Relaxed crystal structures

Cs3Hg2F7 (I4/mmm), relaxed in r2SCAN+rVV10:
{"group": "I4/mmm", "cell": {"a": 4.581, "c": 23.457}, "sites": [["Cs", "2a", 0, 0, 0], ["Cs", "4e", 0, 0, 0.1836], ["Hg", "4e", 0, 0, 0.4029], ["F", "2b", 0, 0, 0.5], ["F", "4e", 0, 0, 0.3069], ["F", "8g", 0, 0.5, 0.0947]]}

CsCuF4 (P4/mmm), no spin, relaxed in r2SCAN+rVV10:
{"group": "P4/mmm", "cell": {"a": 3.883, "c": 6.109}, "sites": [["Cs", "1d", 0.5, 0.5, 0.5], ["Cu", "1a", 0, 0, 0], ["F", "2f", 0, 0.5, 0], ["F", "2g", 0, 0, 0.2922]]}

CsBrF2 (I4/mcm), relaxed in r2SCAN+rVV10:
{"group": "I4/mcm", "cell": {"a": 7.011, "c": 7.751}, "sites": [["Cs", "4a", 0, 0, 0.25], ["Br", "4d", 0, 0.5, 0], ["F", "8h", 0.1991, 0.6991, 0]]}

CsTlF3 (C2/m), relaxed in r2SCAN+rVV10:
{"group": "C2/m", "cell": {"a": 11.531, "b": 6.595, "c": 6.83, "beta": 125.17}, "sites": [["Cs", "4i", 0.2482, 0, 0.7459], ["Tl", "2a", 0, 0, 0], ["Tl", "2d", 0, 0.5, 0.5], ["F", "4i", 0.2755, 0, 0.2107], ["F", "8j", 0.0365, 0.2685, 0.315]]}

CsTlF3 (R-3), relaxed in r2SCAN:
{"group": "R-3", "cell": {"a": 6.832, "c": 16.185}, "sites": [["Cs", "6c", 0, 0, 0.2517], ["Tl", "3a", 0, 0, 0], ["Tl", "3b", 0, 0, 0.5], ["F", "18f", 0.0384, 0.4665, 0.244]]}

CsBrF2 (C2/m), relaxed in r2SCAN+rVV10:
{"group": "C2/m", "cell": {"a": 7.413, "b": 5.602, "c": 13.247, "beta": 97.2}, "sites": [["Cs", "2a", 0, 0, 0], ["Cs", "4i", 0.142, 0, 0.6676], ["Br", "2d", 0, 0.5, 0.5], ["Br", "4i", 0.4283, 0, 0.1651], ["F", "4i", 0.1987, 0, 0.2242], ["F", "4i", 0.2402, 0, 0.4479], ["F", "4i", 0.3424, 0, 0.8956]]}
